Relaxed structures from a DFT study of Si on Rh's site at the antiphase boundary on (110) in RhAl (Pm-3m)

They can include metastable forms and reference structures, such as a clean host or a free molecule. Learned potentials proposed many of the starting structures, and made any amorphous part.

A guest at one site (Al66Rh65Si), relaxed in r2SCAN:
132
Lattice="0 8.4251 0 -8.9361 0 0 -1.4894 0.828 23.3657" pbc="T T T"
Rh -8.933 1.663 0.921
Rh -5.955 1.664 0.92
Rh -2.975 1.664 0.919
Al -7.444 3.77 0.922
Al -4.466 3.77 0.921
Al -1.486 3.77 0.921
Rh -8.933 5.877 0.921
Rh -5.955 5.877 0.92
Rh -2.976 5.877 0.919
Al -7.444 7.982 0.924
Al -4.465 7.983 0.923
Al -1.487 7.982 0.923
Al -7.444 1.661 3.035
Al -4.466 1.661 3.033
Al -1.487 1.661 3.033
Rh -8.933 3.768 3.021
Rh -5.955 3.769 3.021
Rh -2.976 3.77 3.016
Al -7.444 5.875 3.035
Al -4.465 5.876 3.032
Al -1.487 5.876 3.032
Rh -8.933 7.981 3.024
Rh -5.956 7.981 3.023
Rh -2.976 7.981 3.021
Rh -8.934 1.658 5.124
Rh -5.955 1.658 5.124
Rh -2.977 1.659 5.115
Al -7.444 3.763 5.14
Al -4.459 3.765 5.132
Al -1.494 3.764 5.132
Rh -8.934 5.874 5.125
Rh -5.956 5.874 5.124
Rh -2.977 5.876 5.118
Al -7.444 7.981 5.149
Al -4.468 7.98 5.145
Al -1.486 7.98 5.146
Rh -8.948 3.745 7.196
Rh -5.943 3.746 7.197
Rh -2.977 3.753 7.197
Rh -8.934 7.982 7.227
Rh -5.956 7.983 7.226
Rh -2.976 7.975 7.206
Al -7.445 1.648 7.281
Al -4.461 1.651 7.276
Al -1.49 1.651 7.279
Al -7.444 5.875 7.26
Al -4.459 5.865 7.269
Al -1.494 5.864 7.27
Al -7.446 3.808 9.238
Rh -2.975 1.583 9.313
Rh -8.94 5.796 9.3
Rh -5.948 5.799 9.299
Rh -2.976 5.78 9.302
Rh -8.899 1.612 9.391
Rh -5.984 1.606 9.387
Al -4.454 3.712 9.393
Al -1.502 3.711 9.395
Al -7.447 7.898 9.403
Al -4.447 7.907 9.381
Al -1.506 7.908 9.383
Si -7.422 2.395 11.329
Al -2.975 0.46 11.61
Al -2.975 4.615 11.61
Al -8.933 4.672 11.611
Al -5.952 4.681 11.61
Al -9.014 8.762 11.627
Al -5.871 8.75 11.627
Rh -4.548 2.566 11.703
Rh -1.426 2.567 11.708
Rh -7.445 6.759 11.706
Rh -4.431 6.759 11.694
Rh -1.518 6.76 11.694
Al -8.943 2.51 13.742
Al -5.944 2.511 13.75
Al -2.978 2.501 13.71
Al -8.937 6.712 13.725
Al -5.952 6.712 13.724
Al -2.975 6.706 13.74
Rh -7.443 8.884 13.713
Rh -7.443 4.584 13.786
Rh -4.472 4.594 13.783
Rh -1.478 4.594 13.783
Rh -4.465 8.822 13.794
Rh -1.486 8.822 13.794
Al -2.976 4.6 15.849
Al -8.927 8.82 15.845
Al -5.96 8.819 15.845
Rh -7.444 2.494 15.86
Rh -4.458 2.493 15.886
Rh -1.492 2.493 15.886
Al -8.932 4.605 15.853
Al -5.956 4.605 15.853
Rh -7.444 6.733 15.869
Rh -4.469 6.704 15.872
Rh -1.482 6.705 15.873
Al -2.975 8.813 15.86
Al -8.932 2.495 17.961
Al -5.956 2.495 17.96
Al -2.976 2.494 17.969
Rh -7.444 4.601 17.966
Rh -4.465 4.602 17.974
Rh -1.487 4.602 17.975
Al -8.931 6.71 17.961
Al -5.957 6.71 17.961
Al -2.976 6.706 17.963
Rh -7.444 8.823 17.977
Rh -4.466 8.81 17.973
Rh -1.486 8.81 17.974
Rh -7.444 2.497 20.08
Rh -4.467 2.493 20.075
Rh -1.486 2.493 20.076
Al -8.933 4.601 20.071
Al -5.955 4.601 20.071
Al -2.976 4.6 20.073
Rh -7.444 6.706 20.073
Rh -4.466 6.706 20.075
Rh -1.486 6.706 20.076
Al -8.933 8.813 20.073
Al -5.955 8.813 20.072
Al -2.976 8.812 20.072
Al -8.933 2.493 22.182
Al -5.955 2.493 22.181
Al -2.976 2.492 22.18
Rh -7.444 4.601 22.18
Rh -4.465 4.599 22.18
Rh -1.486 4.599 22.181
Al -8.933 6.706 22.18
Al -5.954 6.706 22.18
Al -2.976 6.706 22.18
Rh -7.444 8.811 22.181
Rh -4.465 8.812 22.18
Rh -1.486 8.812 22.181

A guest at one site (Al66Rh65Si), relaxed in r2SCAN:
132
Lattice="0 8.4251 0 -8.9361 0 0 -1.4894 0.828 23.3657" pbc="T T T"
Rh -8.928 1.662 0.922
Rh -5.95 1.663 0.923
Rh -2.97 1.663 0.921
Al -7.439 3.768 0.926
Al -4.46 3.768 0.926
Al -1.482 3.768 0.926
Rh -8.928 5.874 0.922
Rh -5.949 5.874 0.925
Rh -2.971 5.875 0.922
Al -7.439 7.98 0.925
Al -4.459 7.981 0.925
Al -1.482 7.98 0.923
Al -7.439 1.661 3.032
Al -4.46 1.661 3.031
Al -1.482 1.661 3.031
Rh -8.928 3.767 3.021
Rh -5.949 3.768 3.021
Rh -2.971 3.767 3.02
Al -7.439 5.872 3.035
Al -4.46 5.873 3.035
Al -1.482 5.872 3.035
Rh -8.928 7.979 3.019
Rh -5.95 7.98 3.019
Rh -2.97 7.98 3.018
Rh -8.93 1.659 5.114
Rh -5.95 1.659 5.114
Rh -2.971 1.658 5.112
Al -7.439 3.765 5.144
Al -4.461 3.765 5.144
Al -1.482 3.765 5.143
Rh -8.929 5.87 5.118
Rh -5.951 5.87 5.118
Rh -2.971 5.871 5.116
Al -7.439 7.974 5.138
Al -4.463 7.974 5.136
Al -1.48 7.974 5.136
Al -7.438 1.647 7.249
Rh -8.928 3.758 7.204
Rh -5.952 3.758 7.204
Rh -2.972 3.756 7.201
Rh -8.93 7.961 7.196
Rh -5.951 7.962 7.197
Rh -2.972 7.965 7.19
Al -1.49 1.65 7.258
Al -4.454 1.65 7.259
Al -7.439 5.859 7.281
Al -4.464 5.855 7.274
Al -1.478 5.855 7.274
Rh -8.931 1.593 9.269
Rh -5.946 1.593 9.272
Rh -2.97 1.578 9.3
Rh -8.926 5.794 9.33
Rh -5.951 5.794 9.33
Rh -2.97 5.786 9.306
Al -4.441 7.9 9.347
Al -1.504 7.899 9.347
Al -7.44 3.695 9.39
Al -4.46 3.7 9.392
Al -1.484 3.7 9.392
Al -7.44 7.917 9.372
Al -9.046 0.469 11.468
Al -5.83 0.468 11.473
Al -2.969 0.46 11.603
Al -8.919 4.666 11.622
Al -5.954 4.666 11.623
Al -2.969 4.672 11.607
Rh -7.44 2.51 11.739
Rh -4.458 2.583 11.707
Rh -1.481 2.584 11.708
Rh -4.468 6.798 11.698
Rh -1.473 6.798 11.699
Rh -7.44 6.888 11.777
Si -7.443 8.8 13.491
Al -8.947 2.545 13.748
Al -5.93 2.542 13.747
Al -2.969 2.486 13.737
Al -2.97 6.728 13.734
Rh -7.437 4.611 13.801
Rh -4.441 4.609 13.803
Rh -1.499 4.609 13.804
Al -8.97 6.655 13.761
Al -5.906 6.659 13.76
Rh -4.505 8.817 13.788
Rh -1.424 8.817 13.788
Al -8.899 8.819 15.845
Al -5.976 8.819 15.842
Al -2.969 8.816 15.845
Rh -7.437 2.517 15.898
Rh -4.464 2.482 15.877
Rh -1.472 2.483 15.879
Al -8.93 4.602 15.876
Al -5.945 4.602 15.876
Al -2.97 4.601 15.868
Rh -7.437 6.699 15.88
Rh -4.463 6.718 15.884
Rh -1.476 6.718 15.886
Al -8.923 2.494 17.975
Al -5.952 2.494 17.975
Al -2.97 2.489 17.966
Rh -7.438 4.604 18.025
Rh -4.459 4.597 17.98
Rh -1.481 4.598 17.982
Al -8.922 6.707 17.974
Al -5.954 6.707 17.973
Al -2.97 6.709 17.97
Rh -7.437 8.812 17.964
Rh -4.459 8.811 17.981
Rh -1.48 8.812 17.982
Rh -7.438 2.479 20.091
Rh -4.459 2.493 20.08
Rh -1.482 2.492 20.081
Al -8.926 4.599 20.086
Al -5.95 4.599 20.086
Al -2.97 4.598 20.081
Rh -7.438 6.718 20.093
Rh -4.459 6.702 20.081
Rh -1.482 6.703 20.081
Al -8.926 8.811 20.076
Al -5.95 8.81 20.076
Al -2.971 8.81 20.074
Al -8.928 2.49 22.186
Al -5.949 2.49 22.186
Al -2.971 2.49 22.184
Rh -7.439 4.597 22.187
Rh -4.459 4.597 22.186
Rh -1.482 4.597 22.186
Al -8.928 6.705 22.187
Al -5.949 6.705 22.186
Al -2.971 6.704 22.184
Rh -7.439 8.81 22.194
Rh -4.459 8.81 22.183
Rh -1.482 8.81 22.183

A guest at one site (Al66Rh65Si), relaxed in r2SCAN:
132
Lattice="0 8.4251 0 -8.9361 0 0 -1.4894 0.828 23.3657" pbc="T T T"
Rh -8.931 1.66 0.914
Rh -5.952 1.66 0.925
Rh -2.973 1.66 0.913
Al -7.442 3.765 0.921
Al -4.462 3.765 0.921
Al -1.485 3.765 0.918
Rh -8.932 5.873 0.917
Rh -5.953 5.873 0.921
Rh -2.973 5.873 0.917
Al -7.442 7.98 0.922
Al -4.462 7.98 0.921
Al -1.485 7.979 0.919
Al -7.442 1.659 3.028
Al -4.462 1.659 3.027
Al -1.485 1.659 3.025
Rh -8.931 3.766 3.013
Rh -5.953 3.766 3.015
Rh -2.973 3.766 3.012
Al -7.441 5.871 3.029
Al -4.463 5.872 3.029
Al -1.485 5.871 3.028
Rh -8.932 7.978 3.013
Rh -5.953 7.979 3.017
Rh -2.973 7.979 3.013
Rh -8.932 1.657 5.107
Rh -5.953 1.658 5.108
Rh -2.974 1.658 5.106
Al -7.442 3.762 5.135
Al -4.464 3.763 5.134
Al -1.484 3.762 5.133
Rh -8.932 5.869 5.109
Rh -5.954 5.869 5.109
Rh -2.975 5.869 5.107
Al -7.442 7.974 5.136
Al -4.463 7.974 5.136
Al -1.485 7.974 5.135
Rh -8.932 3.753 7.191
Rh -5.954 3.753 7.191
Rh -2.975 3.754 7.187
Rh -8.932 7.963 7.191
Rh -5.954 7.963 7.191
Rh -2.974 7.963 7.188
Al -7.441 1.644 7.259
Al -4.464 1.644 7.256
Al -1.485 1.644 7.256
Al -7.442 5.858 7.265
Al -4.463 5.859 7.263
Al -1.485 5.859 7.262
Rh -8.931 1.569 9.287
Rh -5.951 1.57 9.287
Rh -2.973 1.567 9.281
Rh -8.932 5.79 9.299
Rh -5.951 5.79 9.299
Rh -2.972 5.793 9.295
Al -7.442 3.698 9.368
Al -4.461 3.702 9.358
Al -1.49 3.701 9.359
Al -7.442 7.908 9.377
Al -4.463 7.907 9.376
Al -1.487 7.908 9.377
Al -2.973 0.447 11.595
Al -8.93 0.453 11.594
Al -5.95 0.453 11.592
Rh -4.434 2.582 11.634
Rh -1.516 2.583 11.635
Al -8.931 4.675 11.597
Al -5.95 4.674 11.597
Al -2.972 4.685 11.596
Rh -7.444 2.583 11.655
Rh -7.442 6.794 11.704
Rh -4.469 6.795 11.692
Rh -1.478 6.796 11.693
Al -9.013 2.512 13.598
Al -5.871 2.512 13.599
Al -2.973 2.506 13.712
Al -8.92 6.718 13.726
Al -5.962 6.718 13.726
Al -2.974 6.72 13.719
Rh -7.441 4.549 13.832
Rh -4.461 4.613 13.789
Rh -1.484 4.613 13.79
Rh -4.464 8.824 13.793
Rh -1.481 8.824 13.794
Rh -7.44 8.892 13.838
Si -7.443 2.481 15.633
Rh -4.515 2.489 15.858
Rh -1.427 2.49 15.859
Al -8.944 4.637 15.872
Al -5.937 4.636 15.872
Al -2.973 4.578 15.853
Rh -7.441 6.702 15.876
Rh -4.447 6.702 15.879
Rh -1.499 6.702 15.879
Al -8.951 8.763 15.878
Al -5.931 8.765 15.877
Al -2.973 8.829 15.854
Al -8.893 2.49 17.944
Al -5.987 2.49 17.943
Al -2.973 2.489 17.942
Rh -7.441 4.63 18.005
Rh -4.467 4.582 17.971
Rh -1.478 4.583 17.973
Al -8.93 6.702 17.984
Al -5.952 6.702 17.984
Al -2.973 6.701 17.966
Rh -7.441 8.776 17.999
Rh -4.466 8.817 17.974
Rh -1.479 8.817 17.976
Rh -7.44 2.488 20.067
Rh -4.462 2.488 20.074
Rh -1.483 2.488 20.075
Al -8.925 4.596 20.081
Al -5.956 4.596 20.08
Al -2.973 4.589 20.068
Rh -7.441 6.701 20.136
Rh -4.46 6.699 20.076
Rh -1.487 6.699 20.078
Al -8.924 8.806 20.08
Al -5.957 8.806 20.08
Al -2.973 8.811 20.07
Al -8.929 2.488 22.177
Al -5.952 2.488 22.177
Al -2.974 2.488 22.173
Rh -7.441 4.58 22.195
Rh -4.461 4.595 22.178
Rh -1.485 4.594 22.179
Al -8.93 6.701 22.19
Al -5.952 6.701 22.19
Al -2.974 6.7 22.181
Rh -7.441 8.82 22.195
Rh -4.461 8.806 22.178
Rh -1.485 8.806 22.179

A guest at one site (Al66Rh65Si), relaxed in r2SCAN:
132
Lattice="0 8.4251 0 -8.9361 0 0 -1.4894 0.828 23.3657" pbc="T T T"
Rh -8.931 1.664 0.936
Rh -5.949 1.665 0.933
Rh -2.965 1.664 0.936
Al -7.433 3.773 0.94
Al -4.465 3.773 0.94
Al -1.481 3.77 0.933
Rh -8.929 5.877 0.934
Rh -2.969 5.877 0.933
Al -7.432 7.981 0.939
Al -4.466 7.981 0.939
Al -1.481 7.983 0.933
Rh -5.949 5.878 0.972
Al -7.437 1.663 3.047
Al -4.461 1.663 3.047
Al -1.481 1.663 3.047
Rh -8.929 3.77 3.03
Rh -5.949 3.763 3.042
Rh -2.97 3.77 3.03
Al -1.482 5.875 3.046
Rh -8.929 7.983 3.03
Rh -5.949 7.99 3.041
Rh -2.969 7.983 3.03
Al -7.438 5.876 3.052
Al -4.46 5.876 3.052
Rh -8.928 1.661 5.127
Rh -5.95 1.661 5.133
Rh -2.971 1.661 5.126
Rh -8.929 5.873 5.127
Rh -5.95 5.873 5.131
Rh -2.971 5.874 5.127
Al -7.439 3.765 5.156
Al -4.46 3.765 5.156
Al -1.482 3.765 5.154
Al -7.439 7.979 5.156
Al -4.46 7.979 5.156
Al -1.482 7.978 5.154
Rh -8.929 3.755 7.21
Rh -5.95 3.755 7.212
Rh -2.971 3.755 7.21
Rh -8.929 7.967 7.21
Rh -5.95 7.967 7.212
Rh -2.971 7.967 7.21
Al -7.438 1.648 7.281
Al -4.459 1.648 7.281
Al -1.482 1.647 7.279
Al -7.438 5.86 7.281
Al -4.459 5.86 7.281
Al -1.482 5.86 7.28
Rh -8.927 1.574 9.31
Rh -5.946 1.574 9.311
Rh -2.968 1.574 9.312
Rh -8.928 5.786 9.311
Rh -5.949 5.787 9.312
Rh -2.969 5.786 9.312
Al -7.438 3.697 9.393
Al -4.461 3.697 9.393
Al -1.482 3.697 9.393
Al -7.439 7.909 9.394
Al -4.46 7.909 9.395
Al -1.483 7.909 9.394
Al -8.927 0.458 11.612
Al -5.948 0.458 11.612
Al -2.968 0.458 11.613
Al -8.926 4.672 11.613
Al -5.949 4.672 11.612
Al -2.969 4.672 11.613
Rh -7.44 2.581 11.691
Rh -4.462 2.582 11.693
Rh -1.48 2.582 11.694
Rh -7.439 6.794 11.694
Rh -4.46 6.794 11.696
Rh -1.482 6.794 11.695
Al -8.927 2.508 13.723
Al -5.95 2.508 13.723
Al -2.969 2.508 13.716
Al -8.927 6.72 13.725
Al -5.95 6.72 13.725
Al -2.969 6.72 13.728
Rh -7.437 4.61 13.794
Rh -4.458 4.614 13.799
Rh -1.48 4.614 13.8
Rh -7.438 8.829 13.794
Rh -4.458 8.825 13.798
Rh -1.48 8.824 13.799
Rh -7.438 2.494 15.876
Rh -4.448 2.494 15.867
Rh -1.491 2.494 15.87
Al -8.923 4.605 15.855
Al -5.952 4.605 15.854
Al -2.969 4.606 15.858
Rh -7.437 6.708 15.869
Rh -4.459 6.706 15.884
Rh -1.479 6.706 15.886
Al -8.924 8.812 15.855
Al -5.952 8.811 15.854
Al -2.969 8.811 15.857
Al -8.962 2.492 17.912
Al -5.913 2.492 17.906
Al -2.97 2.492 17.976
Rh -7.437 4.577 17.996
Rh -4.46 4.598 17.984
Rh -1.48 4.598 17.986
Al -8.917 6.704 17.963
Al -5.959 6.704 17.963
Al -2.97 6.704 17.966
Rh -7.437 8.83 17.998
Rh -4.46 8.807 17.983
Rh -1.481 8.808 17.985
Si -7.431 2.482 20.018
Rh -4.511 2.489 20.078
Rh -1.442 2.49 20.08
Al -8.94 4.629 20.091
Al -5.936 4.634 20.091
Al -2.971 4.577 20.084
Rh -7.439 6.702 20.083
Rh -4.445 6.702 20.086
Rh -1.495 6.702 20.087
Al -8.944 8.772 20.09
Al -5.932 8.767 20.09
Al -2.971 8.827 20.083
Al -8.924 2.493 22.21
Al -5.951 2.493 22.214
Al -2.972 2.492 22.178
Rh -7.438 4.612 22.204
Rh -4.461 4.595 22.191
Rh -1.479 4.594 22.192
Al -8.92 6.705 22.207
Al -5.957 6.705 22.207
Al -2.97 6.704 22.196
Rh -7.438 8.801 22.198
Rh -4.461 8.813 22.191
Rh -1.479 8.814 22.192

A guest at one site (Al66Rh65Si), relaxed in r2SCAN:
132
Lattice="0 8.4251 0 -8.9361 0 0 -1.4894 0.828 23.3657" pbc="T T T"
Rh -8.929 1.662 0.927
Rh -5.952 1.66 0.925
Rh -2.973 1.662 0.925
Al -7.431 3.769 0.941
Al -4.472 3.769 0.941
Al -1.483 3.769 0.934
Rh -8.929 5.876 0.926
Rh -5.952 5.879 0.923
Rh -2.973 5.876 0.925
Al -1.484 7.981 0.919
Al -7.456 7.982 0.97
Al -4.446 7.981 0.97
Al -7.436 1.664 3.045
Al -4.467 1.664 3.045
Al -1.484 1.663 3.041
Rh -8.931 3.769 3.029
Rh -2.973 3.769 3.028
Al -7.435 5.871 3.045
Al -4.468 5.872 3.045
Al -1.484 5.872 3.04
Rh -8.937 7.981 3.038
Rh -5.952 7.982 3.033
Rh -2.965 7.981 3.037
Rh -5.952 3.769 3.056
Rh -8.932 1.659 5.125
Rh -5.952 1.654 5.133
Rh -2.973 1.66 5.124
Rh -8.932 5.871 5.125
Rh -5.953 5.877 5.133
Rh -2.973 5.871 5.124
Al -7.441 3.764 5.158
Al -4.463 3.764 5.158
Al -1.484 3.764 5.154
Al -7.44 7.976 5.157
Al -4.463 7.976 5.156
Al -1.484 7.976 5.159
Rh -8.932 3.753 7.209
Rh -5.953 3.753 7.212
Rh -2.973 3.753 7.21
Rh -8.931 7.965 7.21
Rh -5.952 7.965 7.215
Rh -2.973 7.965 7.21
Al -7.44 1.646 7.281
Al -4.462 1.646 7.281
Al -1.484 1.646 7.279
Al -7.44 5.859 7.28
Al -4.462 5.858 7.28
Al -1.484 5.858 7.279
Rh -8.93 1.571 9.31
Rh -5.95 1.573 9.312
Rh -2.971 1.572 9.311
Rh -8.929 5.785 9.31
Rh -5.95 5.784 9.312
Rh -2.972 5.784 9.311
Al -7.442 3.694 9.394
Al -4.462 3.694 9.394
Al -1.484 3.695 9.394
Al -7.441 7.907 9.395
Al -4.463 7.908 9.395
Al -1.485 7.907 9.394
Al -8.929 0.456 11.611
Al -5.952 0.457 11.611
Al -2.971 0.457 11.612
Al -8.93 4.67 11.612
Al -5.951 4.669 11.612
Al -2.972 4.669 11.613
Rh -7.442 2.58 11.694
Rh -4.463 2.579 11.696
Rh -1.485 2.579 11.695
Rh -7.442 6.791 11.694
Rh -4.463 6.792 11.696
Rh -1.485 6.792 11.695
Al -8.93 2.505 13.726
Al -5.952 2.505 13.726
Al -2.972 2.506 13.727
Al -8.931 6.718 13.725
Al -5.952 6.718 13.725
Al -2.972 6.718 13.727
Rh -7.439 4.611 13.794
Rh -4.46 4.611 13.797
Rh -1.483 4.611 13.796
Rh -7.441 8.823 13.791
Rh -4.462 8.824 13.796
Rh -1.483 8.824 13.796
Al -8.929 4.6 15.848
Al -5.952 4.6 15.848
Al -8.929 8.813 15.85
Al -5.952 8.813 15.849
Al -2.972 8.813 15.847
Rh -7.44 2.487 15.873
Rh -4.461 2.492 15.881
Rh -1.483 2.493 15.882
Al -2.972 4.6 15.852
Rh -7.44 6.71 15.873
Rh -4.461 6.704 15.881
Rh -1.483 6.704 15.882
Rh -7.441 4.595 17.95
Al -8.925 2.492 17.961
Al -5.957 2.493 17.961
Al -2.972 2.492 17.966
Rh -4.461 4.595 17.977
Rh -1.484 4.595 17.978
Al -8.925 6.7 17.961
Al -5.957 6.7 17.961
Al -2.972 6.701 17.966
Rh -7.441 8.807 17.973
Rh -4.455 8.808 17.968
Rh -1.491 8.808 17.969
Al -8.946 8.808 20.037
Al -5.936 8.807 20.036
Rh -7.441 2.484 20.083
Rh -4.463 2.488 20.08
Rh -1.483 2.488 20.081
Al -8.921 4.595 20.065
Al -5.961 4.595 20.065
Al -2.973 4.595 20.072
Rh -7.441 6.704 20.081
Rh -4.463 6.701 20.079
Rh -1.483 6.702 20.081
Al -2.973 8.807 20.087
Al -8.945 2.527 22.186
Al -5.937 2.527 22.187
Al -2.973 2.471 22.186
Rh -7.441 4.596 22.186
Rh -4.448 4.596 22.186
Rh -1.498 4.596 22.186
Al -8.945 6.665 22.185
Al -5.937 6.665 22.185
Al -2.973 6.721 22.185
Si -7.441 8.808 22.186
Rh -4.507 8.808 22.185
Rh -1.439 8.809 22.187
